Relaxed structures from a DFT study of the Σ11 (113)[1-10] symmetric tilt grain boundary in bcc Nb

They can include metastable forms and reference structures, such as a clean host or a free molecule. Learned potentials proposed many of the starting structures, and made any amorphous part.

One form of the boundary (Nb50), relaxed in r2SCAN:
{"group": "Cmcm", "cell": {"a": 4.672, "b": 15.494, "c": 25.222}, "sites": [["Nb", "4c", 0, 0.0979, 0.25], ["Nb", "4c", 0, 0.277, 0.25], ["Nb", "4c", 0, 0.4626, 0.25], ["Nb", "8f", 0, 0.0028, 0.1061], ["Nb", "8f", 0, 0.0901, 0.6959], ["Nb", "8f", 0, 0.0921, 0.0127], ["Nb", "8f", 0, 0.1817, 0.5872], ["Nb", "8f", 0, 0.1824, 0.1346], ["Nb", "8f", 0, 0.2728, 0.6908], ["Nb", "8f", 0, 0.273, 0.0287], ["Nb", "8f", 0, 0.361, 0.5723], ["Nb", "8f", 0, 0.3639, 0.1439], ["Nb", "8f", 0, 0.4472, 0.6655], ["Nb", "8f", 0, 0.4554, 0.0471]]}

One form of the boundary (Nb98), relaxed in r2SCAN:
98
Lattice="9.3435 0 0 -2.3359 7.7472 0 0 0 24.7539" pbc="T T T"
Nb 1.173 6.89 0.161
Nb 5.846 6.893 0.175
Nb 1.179 4.022 0.662
Nb 5.848 4.041 0.665
Nb 1.192 1.262 1.296
Nb 5.832 1.255 1.303
Nb -1.126 6.205 1.613
Nb 3.496 6.198 1.627
Nb 3.507 3.319 2.228
Nb 8.187 3.326 2.183
Nb 3.527 0.62 2.772
Nb 8.196 0.603 2.751
Nb 1.225 5.503 2.995
Nb 5.852 5.56 2.964
Nb 5.908 2.657 3.954
Nb 1.114 2.533 4.059
Nb -1.096 7.538 4.207
Nb 3.471 7.523 4.232
Nb -0.847 4.737 4.398
Nb 3.257 4.625 4.504
Nb 3.574 2.025 5.434
Nb 5.854 5.123 5.458
Nb 1.208 6.863 5.61
Nb 8.186 0.135 5.672
Nb 8.076 2.83 6.053
Nb -1.139 5.816 6.884
Nb 3.449 5.759 6.903
Nb 1.223 0.937 6.952
Nb 5.794 0.881 7.039
Nb 1.231 3.723 7.143
Nb 5.739 3.621 7.629
Nb 5.837 6.521 8.233
Nb 1.157 6.479 8.335
Nb 3.467 1.533 8.493
Nb 8.203 1.601 8.537
Nb -1.139 4.321 9.129
Nb 3.468 4.32 9.194
Nb 3.523 7.2 9.65
Nb -1.181 7.206 9.651
Nb 1.185 2.257 9.941
Nb 5.824 2.265 9.997
Nb 5.844 5.085 10.649
Nb 1.166 5.046 10.656
Nb 3.5 0.153 11.098
Nb 8.189 0.163 11.093
Nb 3.493 2.976 11.546
Nb 8.18 2.979 11.521
Nb -1.172 5.799 12.164
Nb 3.503 5.797 12.167
Nb 5.835 0.857 12.538
Nb 1.162 0.854 12.552
Nb 1.16 3.707 13.042
Nb 5.828 3.725 13.039
Nb 1.175 6.492 13.68
Nb 5.816 6.485 13.673
Nb 3.511 1.549 14.004
Nb 8.133 1.542 13.99
Nb -1.18 4.421 14.56
Nb 3.501 4.429 14.605
Nb -1.188 7.145 15.128
Nb 3.481 7.127 15.149
Nb 1.156 2.187 15.341
Nb 5.783 2.244 15.372
Nb 1.1 5.091 16.331
Nb 5.894 5.214 16.436
Nb 3.536 0.224 16.609
Nb 8.104 0.21 16.584
Nb 7.854 3.01 16.775
Nb 3.751 3.122 16.881
Nb 1.153 2.624 17.835
Nb 3.433 5.722 17.811
Nb 5.799 0.884 17.987
Nb -1.179 7.613 18.049
Nb -1.069 4.917 18.43
Nb 8.146 1.931 19.261
Nb 3.558 1.988 19.28
Nb 5.785 6.811 19.329
Nb 1.214 6.866 19.416
Nb 5.776 4.024 19.52
Nb 1.269 4.127 20.006
Nb 1.171 1.226 20.61
Nb 5.85 1.268 20.712
Nb -1.195 6.147 20.914
Nb 3.54 6.214 20.87
Nb 8.147 3.426 21.506
Nb 3.54 3.427 21.57
Nb 3.484 0.547 22.026
Nb 8.188 0.541 22.028
Nb 5.823 5.49 22.318
Nb 1.184 5.482 22.374
Nb 1.163 2.662 23.026
Nb 5.842 2.701 23.033
Nb -1.182 7.585 23.47
Nb 3.508 7.594 23.475
Nb -1.173 4.768 23.898
Nb 3.514 4.771 23.923
Nb 8.179 1.948 24.541
Nb 3.505 1.95 24.544

One form of the boundary (Nb50), relaxed in r2SCAN:
{"group": "C222_1", "cell": {"a": 4.672, "b": 15.494, "c": 25.136}, "sites": [["Nb", "4a", 0.0974, 0, 0.5], ["Nb", "4b", 0, 0.1807, 0.25], ["Nb", "4b", 0, 0.3521, 0.25], ["Nb", "8c", 0.0442, 0.1878, 0.6935], ["Nb", "8c", 0.0797, 0.2704, 0.3626], ["Nb", "8c", 0.0907, 0.3682, 0.6842], ["Nb", "8c", 0.0998, 0.0885, 0.5969], ["Nb", "8c", 0.1004, 0.2718, 0.5796], ["Nb", "8c", 0.1009, 0.3647, 0.4623], ["Nb", "8c", 0.102, 0.4524, 0.5605], ["Nb", "8c", 0.1056, 0.1824, 0.4788], ["Nb", "8c", 0.1092, 0.0928, 0.3799], ["Nb", "8c", 0.1215, 0.4536, 0.344], ["Nb", "8c", 0.19, 0.0048, 0.2829]]}

The cleaved cell (Nb50), relaxed in r2SCAN:
50
Lattice="4.6718 0 0 -2.3359 7.7472 0 0 0 38.222" pbc="T T F"
Nb 2.382 0.672 7.148
Nb 2.382 3.37 7.427
Nb 2.381 6.264 7.949
Nb 0.045 1.453 8.369
Nb 0.045 4.234 8.793
Nb 0.043 7.093 9.329
Nb 2.379 2.157 9.824
Nb 2.378 4.951 10.265
Nb 0.041 0.036 10.823
Nb 0.04 2.886 11.348
Nb 0.038 5.725 11.785
Nb 2.372 0.83 12.342
Nb 2.369 3.657 12.797
Nb 2.366 6.451 13.246
Nb 0.027 1.535 13.838
Nb 0.025 4.331 14.298
Nb 0.021 7.167 14.749
Nb 2.354 2.261 15.355
Nb 2.351 5.045 15.752
Nb 0.012 0.162 16.233
Nb 0.01 2.936 16.962
Nb 0.006 5.748 17.179
Nb 2.341 0.925 17.728
Nb 2.337 3.636 18.375
Nb 2.335 6.461 18.487
Nb -0.006 1.555 19.869
Nb -0.006 4.334 19.854
Nb -0.006 7.236 19.861
Nb 2.326 6.316 21.196
Nb 2.323 3.47 21.355
Nb 2.319 0.774 22.037
Nb -0.017 5.606 22.513
Nb -0.02 2.789 22.784
Nb 2.314 7.744 23.51
Nb 2.312 4.887 23.934
Nb 2.309 2.113 24.361
Nb -0.028 7.01 24.967
Nb -0.03 4.197 25.449
Nb -0.032 1.368 25.886
Nb 2.302 6.248 26.462
Nb 2.301 3.407 26.877
Nb 2.3 0.567 27.384
Nb -0.037 5.479 27.964
Nb -0.038 2.689 28.413
Nb 2.297 7.621 28.89
Nb 2.296 4.755 29.438
Nb 2.296 1.964 29.856
Nb -0.041 6.757 30.277
Nb -0.041 3.879 30.811
Nb -0.042 1.168 31.074
